Relaxed crystal structures

BaSrNi2O6 (P-6m2), relaxed in r2SCAN:
{"group": "P-6m2", "cell": {"a": 5.527, "c": 4.759}, "sites": [["Ba", "1a", 0, 0, 0], ["Sr", "1d", "1/3", "2/3", 0.5], ["Ni", "2i", "2/3", "1/3", 0.2498], ["O", "3j", 0.5163, 0.4837, 0], ["O", "3k", 0.8162, 0.1838, 0.5]]}

BaNiOsO6 (P312), relaxed in r2SCAN:
{"group": "P312", "cell": {"a": 5.206, "c": 5.584}, "sites": [["Ba", "1a", 0, 0, 0], ["Ni", "1d", "1/3", "2/3", 0.5], ["Os", "1f", "2/3", "1/3", 0.5], ["O", "6l", 0.4021, 0.018, 0.69]]}

Ba2NiRuO6 (P63/mmc), relaxed in r2SCAN:
{"group": "P6_3/mmc", "cell": {"a": 5.673, "c": 18.799}, "sites": [["Ba", "2a", 0, 0, 0], ["Ba", "2c", "1/3", "2/3", 0.25], ["Ba", "4f", "1/3", "2/3", 0.6196], ["Ni", "4f", "1/3", "2/3", 0.0577], ["Ru", "4e", 0, 0, 0.177], ["O", "6g", 0.5, 0, 0], ["O", "6h", 0.8506, 0.7012, 0.25], ["O", "12k", 0.1662, 0.3324, 0.1245]]}

Ba2NiTeO6 (R-3m), relaxed in r2SCAN:
{"group": "R-3m", "cell": {"a": 5.809, "c": 28.634}, "sites": [["Ba", "6c", 0, 0, 0.1257], ["Ba", "6c", 0, 0, 0.2845], ["Ni", "6c", 0, 0, 0.4064], ["Te", "3a", 0, 0, 0], ["Te", "3b", 0, 0, 0.5], ["O", "18h", 0.1523, 0.8477, 0.459], ["O", "18h", 0.1563, 0.8437, 0.0393]]}

BaTm2NiO5 (Pnma), relaxed in r2SCAN:
{"group": "Pnma", "cell": {"a": 12.117, "b": 5.62, "c": 6.907}, "sites": [["Ba", "4c", 0.0959, 0.25, 0.078], ["Tm", "4c", 0.208, 0.25, 0.6239], ["Tm", "4c", 0.4256, 0.25, 0.9019], ["Ni", "4c", 0.3427, 0.25, 0.3048], ["O", "4c", 0.395, 0.25, 0.5766], ["O", "8d", 0.0644, 0.5031, 0.6693], ["O", "8d", 0.2252, 0.5002, 0.3658]]}

Ba2NiRuO6 (P-3m1), relaxed in r2SCAN:
{"group": "P-3m1", "cell": {"a": 5.696, "c": 13.946}, "sites": [["Ba", "2c", 0, 0, 0.2529], ["Ba", "2d", "1/3", "2/3", 0.0891], ["Ba", "2d", "1/3", "2/3", 0.4108], ["Ni", "1a", 0, 0, 0], ["Ni", "2d", "1/3", "2/3", 0.6553], ["Ru", "1b", 0, 0, 0.5], ["Ru", "2d", "1/3", "2/3", 0.8423], ["O", "6i", 0.1643, 0.8357, 0.5806], ["O", "6i", 0.1703, 0.8297, 0.9167], ["O", "6i", 0.5177, 0.4823, 0.2522]]}
